Relaxed structures: amorphous Ni56Si23Mo21

A learned potential made each cell by melting and quenching, and DFT then relaxed it at 0 K.

A cell of the glass, with its volume free (21 Mo, 56 Ni and 23 Si atoms), relaxed in r2SCAN:
100
Lattice="10.6114 0 0 0 10.6114 0 0 0 10.6114" pbc="T T T"
Ni 2.506 8.363 0.025
Si 3.556 3.443 0.215
Ni 1.492 4.21 0.185
Ni 8.889 6.864 0.52
Ni 7.88 0.403 0.583
Si 0.431 7.617 0.582
Si 10.278 3.135 0.678
Mo 3.334 6.067 0.728
Ni 3.662 10.39 0.664
Ni 1.94 1.812 0.963
Si 5.883 9.744 0.999
Ni 4.759 1.791 1.204
Mo 6.289 6.762 1.191
Ni 1.028 9.824 1.208
Mo 5.68 4.331 1.329
Mo 8.209 4.617 1.475
Ni 0.074 5.619 1.622
Ni 7.968 8.75 1.568
Ni 4.165 8.329 1.856
Si 9.639 10.285 2.005
Si 6.891 2.081 2.053
Ni 9.215 1.969 2.228
Ni 3.27 3.859 2.413
Ni 1.863 7.631 2.404
Ni 0.758 3.416 2.66
Si 8.517 6.776 2.744
Si 2.594 9.839 2.704
Ni 7.412 0.04 2.862
Si 3.132 1.722 3.023
Ni 4.335 6.194 3.042
Ni 0.848 0.848 3.074
Si 1.86 5.399 3.076
Mo 4.968 0.057 3.396
Ni 5.285 2.886 3.404
Mo 6.151 8.273 3.355
Ni 9.29 4.51 3.652
Ni 0.052 6.805 3.76
Ni 8.955 8.681 3.778
Mo 6.676 5.334 3.984
Ni 9.301 0.412 4.191
Ni 7.737 2.474 4.161
Ni 3.594 8.497 4.223
Si 10.142 2.516 4.471
Ni 0.918 8.932 4.617
Ni 2.622 0.174 4.722
Ni 1.869 2.64 4.673
Ni 3.934 4.497 4.827
Ni 2.319 6.6 4.866
Si 7.339 9.995 4.959
Mo 8.77 6.404 5.284
Si 4.717 6.77 5.325
Ni 4.124 1.961 5.376
Si 6.055 3.401 5.455
Mo 0.514 4.911 5.485
Ni 0.485 0.594 5.621
Ni 6.769 7.863 5.625
Ni 6.339 1.224 5.732
Mo 4.664 9.931 5.94
Ni 8.778 3.781 5.981
Ni 9.397 9.291 5.973
Si 2.568 3.624 6.545
Mo 0.364 7.212 6.529
Mo 8.798 1.17 6.569
Ni 3.078 8.015 6.639
Ni 0.423 2.678 6.726
Si 1.779 9.774 6.679
Mo 6.565 5.392 6.823
Ni 3.521 5.687 7.022
Ni 2.568 1.277 7.163
Ni 4.694 3.554 7.325
Mo 6.966 9.925 7.434
Ni 8.133 7.443 7.478
Si 9.149 5.26 7.641
Si 4.968 1.284 7.693
Mo 7.168 2.786 7.802
Mo 5.517 7.623 7.82
Ni 0.732 4.764 7.975
Ni 0.248 0.422 8.122
Si 9.509 9.117 8.151
Ni 9.661 2.68 8.642
Ni 1.229 8.709 8.612
Mo 3.926 9.711 8.55
Ni 2.828 4.06 8.798
Si 3.133 7.227 8.751
Si 1.271 2.422 9.045
Ni 9.927 7.083 9.02
Si 8.486 0.643 9.078
Mo 4.899 5.382 9.295
Ni 3.421 1.571 9.481
Mo 7.362 5.722 9.485
Ni 5.966 0.487 9.645
Ni 5.423 2.975 9.625
Ni 1.422 6.26 9.668
Mo 7.297 8.561 9.718
Si 1.787 0.018 9.862
Ni 9.755 4.831 9.915
Ni 4.817 7.986 10.243
Mo 7.804 2.825 10.389
Ni 9.682 9.273 10.404
Ni 10.316 1.039 10.557

A cell of the glass, with its volume free (21 Mo, 56 Ni and 23 Si atoms), relaxed in r2SCAN:
100
Lattice="10.6147 0 0 0 10.6147 0 0 0 10.6147" pbc="T T T"
Ni 10.151 5.33 0.043
Ni 9.428 1.421 0.109
Ni 6.633 0.609 0.279
Mo 2.664 1.021 0.308
Ni 4.889 2.369 0.329
Mo 8.919 7.736 0.282
Si 7.559 2.631 0.487
Si 8.018 5.266 0.576
Si 4.815 7.824 0.578
Ni 6.767 8.879 0.641
Ni 2.814 3.597 1.071
Mo 0.808 7.5 1.058
Ni 3.104 9.218 1.133
Si 4.853 4.339 1.459
Ni 9.449 3.445 1.622
Si 4.721 0.244 1.657
Si 0.974 4.803 1.71
Mo 9.204 10.055 1.682
Mo 3.267 6.321 1.831
Ni 6.04 6.307 1.801
Mo 1.007 1.843 2.006
Ni 6.958 4.031 2.148
Ni 1.078 9.898 2.103
Ni 9.318 5.946 2.41
Ni 7.803 1.613 2.581
Ni 7.737 7.965 2.631
Ni 6.564 10.103 2.601
Ni 3.884 2.236 2.694
Ni 4.832 8.302 2.902
Si 2.382 8.327 3.227
Ni 2.64 4.348 3.421
Mo 10.202 8.327 3.417
Ni 1.139 6.336 3.468
Mo 2.695 0.261 3.711
Si 9.691 2.214 3.707
Ni 0.123 4.157 3.666
Ni 5.075 4.884 3.659
Si 7.201 5.964 3.749
Si 6.062 2.672 3.805
Ni 0.034 0.214 3.994
Ni 8.277 3.972 4.148
Ni 8.299 10.087 4.118
Ni 5.123 0.626 4.162
Ni 3.415 6.611 4.365
Mo 1.49 2.298 4.705
Si 9.745 5.925 4.693
Si 6.213 9.332 4.863
Ni 8.153 7.816 5.004
Ni 3.849 9.063 5.036
Ni 5.7 7.027 5.145
Mo 7.904 1.544 5.308
Mo 3.883 2.819 5.252
Ni 1.498 7.964 5.401
Ni 6.227 3.972 5.656
Mo 1.607 5.01 5.701
Mo 10.019 9.345 5.832
Si 4.288 5.23 5.979
Ni 1.499 10.538 6.039
Ni 10.223 1.384 6.13
Ni 7.876 5.631 6.052
Ni 3.707 0.505 6.241
Mo 9.773 3.901 6.39
Mo 5.89 1.412 6.62
Ni 10.066 6.843 6.723
Ni 7.718 9.84 6.74
Ni 3.73 7.373 6.795
Si 7.029 7.554 6.894
Mo 2.055 2.766 7.193
Ni 5.254 9.364 7.168
Si 1.644 6.841 7.44
Si 7.34 3.794 7.567
Ni 4.768 3.512 7.736
Ni 5.859 5.721 7.709
Ni 1.069 8.952 7.817
Ni 8.133 1.604 8.005
Ni 9.948 10.567 8.011
Ni 3.173 5.311 8.053
Si 3.107 9.838 8.078
Si 10.315 2.175 8.258
Mo 0.532 4.692 8.334
Si 9.282 8.454 8.313
Ni 3.967 1.321 8.646
Mo 8.487 5.979 8.63
Si 6.559 10.568 8.65
Ni 1.527 0.817 8.657
Si 4.924 7.523 8.678
Ni 7.045 8.451 8.845
Si 6.077 2.182 9.075
Ni 0.221 7.102 9.213
Si 3.165 3.452 9.447
Ni 8.874 3.581 9.394
Mo 2.679 7.747 9.672
Ni 6.45 4.238 9.811
Ni 4.737 9.702 9.814
Ni 8.5 10.065 9.829
Ni 4.36 5.579 10.145
Ni 6.518 6.606 10.109
Ni 1.936 5.433 10.297
Mo 0.531 9.675 10.291
Mo 0.726 2.956 10.361

A cell of the glass, with its volume free (21 Mo, 56 Ni and 23 Si atoms), relaxed in r2SCAN:
100
Lattice="10.6073 0 0 0 10.6073 0 0 0 10.6073" pbc="T T T"
Si 6.241 1.973 0.244
Si 8.311 9.473 0.216
Ni 6.193 8.262 0.361
Ni 0.873 4.76 0.507
Si 6.857 5.757 0.637
Ni 4.655 6.212 0.641
Ni 4.171 2.66 0.797
Si 3.133 4.651 0.942
Ni 2.008 6.911 0.928
Mo 0.015 8.424 0.937
Mo 4.73 10.488 0.888
Mo 10.436 0.45 1.089
Ni 9.054 5.242 1.112
Ni 1.752 2.678 1.329
Si 10.153 3.034 1.272
Ni 2.248 9.584 1.272
Ni 7.689 0.793 1.439
Si 4.034 8.147 1.901
Mo 7.653 3.326 2.1
Ni 5.509 4.485 2.139
Si 8.407 7.355 2.053
Ni 0.034 6.333 2.444
Ni 5.547 1.802 2.537
Ni 8.817 9.577 2.5
Mo 3.144 0.953 2.649
Ni 5.928 7.059 2.554
Ni 3.479 6.053 2.852
Mo 6.189 9.745 2.888
Ni 3.544 3.448 2.955
Si 1.566 4.803 3.02
Ni 9.428 1.634 3.091
Ni 1.817 7.864 3.104
Ni 9.878 4.143 3.238
Ni 7.604 5.428 3.246
Mo 0.709 10.278 3.42
Si 7.358 1.4 3.802
Mo 1.18 2.346 3.785
Ni 3.508 9.381 3.776
Ni 7.595 7.854 4.105
Mo 10.121 8.169 4.1
Si 5.198 5.708 4.264
Mo 5.824 3.413 4.621
Si 9.294 5.817 4.707
Si 5.282 8.194 4.658
Ni 8.581 10.27 4.695
Mo 5.124 0.563 4.882
Ni 1.013 6.244 4.86
Si 3.443 2.382 5.009
Ni 8.332 3.449 5.006
Ni 2.806 4.524 4.985
Ni 2.275 0.42 5.281
Ni 3.427 6.968 5.289
Si 1.889 8.664 5.329
Mo 10.108 1.481 5.567
Ni 0.125 4.059 5.553
Ni 7.181 5.762 5.641
Ni 6.746 9.374 5.866
Ni 10.539 9.71 6.077
Si 7.176 1.893 6.286
Mo 8.754 7.917 6.342
Ni 4.068 9.264 6.341
Ni 4.693 5.183 6.493
Ni 5.809 7.412 6.842
Ni 4.805 2.635 6.862
Mo 1.656 2.686 6.93
Ni 0.867 7.483 7.042
Ni 8.468 0.097 7.148
Si 3.457 0.816 7.219
Mo 2.077 5.251 7.196
Mo 9.704 5.58 7.226
Mo 6.889 4.223 7.435
Ni 1.839 9.752 7.452
Mo 5.849 0.146 7.569
Mo 9.286 2.794 7.642
Ni 3.403 7.413 7.751
Si 0.111 0.608 7.939
Si 7.575 6.61 8.153
Si 4.311 4.171 8.547
Ni 7.443 8.845 8.464
Ni 7.008 2.036 8.629
Mo 9.934 8.775 8.705
Si 0.467 4.093 8.846
Si 5.223 8.573 8.752
Ni 5.401 6.165 8.928
Ni 3.588 10.155 9.066
Ni 4.529 1.853 9.166
Si 1.811 8.133 9.222
Ni 8.413 4.928 9.408
Ni 9.016 0.614 9.508
Ni 2.832 5.855 9.532
Ni 2.496 3.391 9.622
Mo 10.566 6.458 9.565
Ni 0.409 2.043 9.744
Ni 1.133 10.234 9.749
Ni 6.556 10.55 9.907
Ni 6.117 4.003 10.007
Ni 8.364 7.263 10.34
Ni 3.732 8.119 10.288
Ni 8.472 2.759 10.428
Si 2.621 1.139 10.53

A cell of the glass, with its volume free (21 Mo, 56 Ni and 23 Si atoms), relaxed in r2SCAN:
100
Lattice="10.6166 0 0 0 10.6166 0 0 0 10.6166" pbc="T T T"
Si 8.263 2.185 0.208
Mo 8.958 10.135 0.31
Si 0.633 4.663 0.516
Ni 2.226 10.577 0.512
Mo 4.069 1.809 0.568
Mo 6.348 0.454 0.695
Mo 0.582 8.821 0.846
Si 4.759 4.241 0.937
Ni 9.13 4.204 1.021
Mo 9.532 6.862 1.145
Si 7.482 8.366 1.223
Ni 5.274 8.567 1.218
Mo 10.557 1.203 1.309
Mo 6.7 5.814 1.284
Ni 1.765 6.519 1.504
Ni 2.51 3.933 1.575
Ni 6.655 3.129 1.799
Ni 4.197 6.443 1.77
Si 2.942 8.501 2.18
Si 2.316 1.613 2.326
Ni 8.213 0.987 2.379
Ni 4.056 10.547 2.491
Ni 0.183 5.079 2.744
Ni 1.39 10.247 2.825
Si 9.615 3 2.856
Ni 6.634 9.706 2.916
Ni 4.239 2.758 2.952
Ni 8.049 4.818 3.033
Mo 9.445 9.453 2.961
Si 5.923 1.288 3.156
Ni 7.759 7.319 3.249
Si 2.651 5.455 3.287
Ni 1.205 3.061 3.579
Mo 0.896 7.611 3.553
Mo 5.434 4.994 3.665
Mo 5.179 7.816 3.682
Ni 7.732 2.649 3.981
Si 9.394 6.03 4.22
Ni 10.138 1.195 4.295
Ni 2.997 9.042 4.365
Ni 2.455 0.988 4.658
Ni 3.237 3.902 4.836
Ni 4.953 10.312 4.82
Ni 7.21 0.549 4.927
Si 7.564 8.989 4.871
Si 0.637 9.796 4.902
Ni 5.469 2.565 5.072
Ni 9.843 3.741 5.078
Mo 1.076 5.701 5.296
Ni 3.58 6.416 5.264
Ni 9.526 7.948 5.258
Mo 7.288 4.422 5.495
Mo 6.549 6.796 5.607
Si 1.188 2.547 5.751
Si 8.522 1.97 6.048
Ni 9.168 10.279 6.08
Ni 1.871 8.115 6.167
Si 4.405 8.327 6.207
Ni 9.214 5.774 6.502
Si 5.711 0.815 6.636
Mo 4.898 4.782 6.645
Mo 3.569 2.22 6.781
Ni 3.365 10.317 6.767
Ni 0.986 0.257 6.857
Ni 6.529 9.386 6.902
Ni 2.403 4.458 6.994
Si 10.454 8.753 7.159
Si 0.091 4.302 7.333
Ni 8.278 7.76 7.508
Ni 0.633 6.656 7.625
Mo 6.229 3.002 7.724
Ni 8.635 3.587 7.658
Ni 9.56 1.309 7.92
Si 7.32 5.555 7.892
Ni 5.749 7.184 7.879
Ni 1.204 2.424 8.029
Mo 3.147 6.673 8.13
Si 8.519 9.873 8.343
Ni 4.326 8.967 8.484
Mo 1.78 8.912 8.704
Ni 4.953 0.815 8.773
Si 2.636 0.802 8.859
Ni 7.39 1.042 8.998
Mo 3.668 3.311 9.104
Ni 1.452 4.608 9.103
Ni 5.451 5.085 9.3
Mo 9.598 5.702 9.319
Ni 9.887 8.293 9.357
Ni 0.378 0.275 9.47
Ni 10.037 3.077 9.637
Ni 6.544 9.231 9.556
Ni 7.488 7.002 9.835
Ni 7.643 4.33 9.855
Ni 1.108 6.828 9.939
Ni 6.023 2.713 10.133
Si 5.083 7.151 10.079
Ni 3.234 5.551 10.348
Ni 1.593 2.372 10.497
Si 4.284 10.02 10.456
Ni 3.113 8.091 10.6

A cell of the glass, with its volume free (21 Mo, 56 Ni and 23 Si atoms), relaxed in r2SCAN:
100
Lattice="10.597 0 0 0 10.597 0 0 0 10.597" pbc="T T T"
Ni 4.229 8.245 0.204
Ni 6.814 8.396 0.171
Si 2.522 9.873 0.239
Mo 10.176 9.968 0.308
Ni 7.413 3.108 0.424
Ni 9.628 4.399 0.452
Ni 4.987 10.496 0.468
Si 5.262 6.336 0.611
Ni 3.244 1.722 0.912
Si 5.317 2.578 1.014
Ni 3.338 4.351 1.128
Si 0.974 5.602 1.079
Mo 7.507 0.506 1.306
Ni 0.941 3.138 1.33
Ni 2.742 6.889 1.574
Ni 1.36 0.272 1.856
Si 7.911 4.72 1.854
Ni 9.234 2.322 2.039
Ni 9.547 6.39 1.987
Ni 7.143 6.838 1.951
Ni 5.623 4.724 2.11
Mo 8.512 8.875 2.108
Si 5.897 9.282 2.285
Ni 3.487 9.503 2.293
Mo 0.644 8.405 2.395
Ni 5.228 0.859 2.605
Ni 4.927 7.318 2.669
Si 9.86 0.297 2.89
Si 3.06 1.094 3.132
Ni 4.211 3.053 3.144
Si 2.014 3.815 3.239
Ni 3.49 5.454 3.29
Mo 6.993 2.795 3.369
Ni 1 6.028 3.389
Ni 0.746 1.959 3.486
Mo 9.738 4.271 3.556
Si 2.917 7.728 3.727
Ni 7.109 5.474 3.937
Mo 7.268 0.18 4.102
Si 8.918 6.943 4.099
Ni 6.88 8.026 4.071
Mo 1.722 9.986 4.269
Ni 9.181 1.917 4.526
Ni 9.577 9.288 4.458
Ni 4.755 9.402 4.552
Mo 5.126 1.562 4.964
Ni 2.556 1.953 5.15
Mo 4.885 6.347 5.051
Si 0.679 7.864 5.124
Ni 5.91 3.977 5.387
Ni 3.513 4.14 5.352
Mo 0.738 3.766 5.466
Ni 2.09 6.025 5.55
Si 0.398 1.091 5.639
Ni 10.214 5.991 5.661
Mo 8.347 4.242 5.826
Ni 7.365 2 5.948
Ni 2.834 8.334 5.909
Si 7.197 9.09 6.01
Mo 7.083 6.518 6.306
Ni 8.785 0.04 6.544
Ni 9.219 8.02 6.469
Mo 3.321 0.025 6.591
Ni 0.599 9.674 6.605
Ni 5.17 8.331 6.867
Ni 9.694 2.413 6.979
Si 4.034 2.581 7.026
Mo 5.773 0.277 7.155
Si 3.548 6.587 7.19
Ni 4.816 4.867 7.451
Si 10.27 4.634 7.567
Mo 2.217 4.377 7.656
Mo 1.67 1.7 7.779
Ni 6.195 2.977 7.783
Mo 1.053 7.315 7.767
Si 7.877 1.548 8.159
Ni 8.89 6.243 8.2
Ni 7.462 8.287 8.234
Si 6.881 5.103 8.353
Si 9.688 9.118 8.361
Mo 3.245 8.554 8.562
Ni 10.011 0.763 8.666
Ni 8.476 3.668 8.84
Ni 1.289 9.86 8.879
Ni 5.479 6.906 8.981
Ni 3.643 0.457 9.1
Ni 4.052 2.817 9.243
Ni 0.162 3.153 9.203
Si 5.634 9.412 9.165
Ni 0.452 5.631 9.467
Ni 7.906 10.319 9.522
Ni 6.08 1.432 9.647
Mo 3.088 5.896 9.629
Si 2.14 3.45 10.066
Ni 5.478 4.443 10.061
Ni 1.26 1.241 10.235
Mo 9.472 7.582 10.333
Si 9.317 1.958 10.443
Ni 7.576 5.862 10.383
Ni 1.408 7.807 10.392

A cell of the glass, with its volume free (21 Mo, 56 Ni and 23 Si atoms), relaxed in r2SCAN:
100
Lattice="10.605 0 0 0 10.605 0 0 0 10.605" pbc="T T T"
Si 5.038 5.169 0.017
Ni 10.217 2.126 0.052
Ni 5.497 7.502 0.215
Ni 4.241 10.221 0.249
Mo 8.286 3.93 0.57
Mo 0.287 4.791 0.736
Ni 3.226 7.879 0.9
Ni 6.54 9.644 0.887
Ni 8.215 0.979 1.019
Ni 4.372 3.358 1.07
Mo 1.918 2.87 1.162
Ni 8.822 6.561 1.269
Mo 0.006 10.328 1.297
Ni 3.057 5.431 1.385
Ni 5.706 1.494 1.639
Mo 0.573 7.373 1.581
Ni 6.623 5.636 1.657
Ni 8.698 9.013 1.869
Ni 2.246 9.71 1.886
Si 3.507 0.946 1.968
Si 9.814 2.538 2.167
Si 4.757 6.905 2.226
Ni 4.638 9.465 2.533
Si 7.034 0.089 2.925
Si 5.848 3.755 2.938
Ni 6.637 8.179 2.957
Ni 1.301 1.104 3.115
Ni 7.633 2.413 3.071
Mo 8.757 4.785 3.147
Si 1.694 5.407 3.106
Ni 9.375 0.643 3.264
Ni 2.625 7.648 3.254
Mo 3.286 3.054 3.375
Ni 0.725 3.438 3.498
Si 8.835 7.435 3.498
Mo 0.396 9.272 3.656
Ni 3.998 5.481 3.834
Ni 5.376 1.677 4.121
Mo 6.547 5.931 4.219
Ni 0.335 6.784 4.203
Si 4.721 7.92 4.408
Ni 8.335 9.527 4.423
Mo 3.047 10.266 4.413
Ni 9.461 2.608 4.74
Ni 5.75 9.987 4.704
Si 10.363 4.682 5.217
Ni 7.551 1.099 5.264
Ni 2.097 2.007 5.316
Ni 2.083 4.518 5.253
Ni 8.785 6.248 5.448
Mo 0.044 0.497 5.527
Mo 7.247 3.833 5.504
Ni 2.919 6.895 5.513
Mo 4.662 3.686 5.554
Mo 7.01 8.001 5.749
Ni 9.857 8.459 5.91
Si 1.607 8.705 5.86
Mo 4.213 0.913 6.411
Ni 5.132 6.243 6.385
Ni 0.765 6.424 6.49
Mo 4.225 8.826 6.639
Ni 0.447 3.253 6.787
Si 8.779 2.25 6.887
Si 6.502 10.112 6.894
Ni 8.712 10.466 7.119
Si 2.929 5.426 7.226
Si 7.265 5.969 7.301
Ni 2.988 3.175 7.426
Ni 9.537 5.22 7.371
Si 1.799 1.242 7.461
Mo 6.244 1.926 7.585
Ni 8.576 7.809 7.937
Mo 0.388 9.589 7.901
Mo 5.221 4.204 8.005
Ni 2.308 7.615 7.96
Ni 10.351 1.445 8.224
Ni 7.731 3.949 8.232
Ni 6.136 7.913 8.29
Ni 2.799 10.071 8.337
Si 0.074 7.219 8.526
Ni 1.049 5.195 8.642
Ni 5.14 10.332 8.624
Ni 4.309 6.397 8.809
Si 9.88 3.691 9.036
Ni 1.396 2.879 9.197
Ni 7.523 9.826 9.166
Ni 8.161 1.837 9.265
Si 3.976 8.501 9.403
Mo 3.847 1.853 9.557
Ni 9.268 5.913 9.646
Si 9.51 0.079 9.706
Ni 3.113 4.395 9.708
Ni 6.903 5.773 9.661
Ni 6.208 3.152 10.069
Ni 1.485 8.73 10.109
Si 6.267 0.889 10.167
Si 2.085 6.464 10.182
Ni 9.688 8.493 10.199
Mo 1.775 0.645 10.312
Si 7.606 7.845 10.32
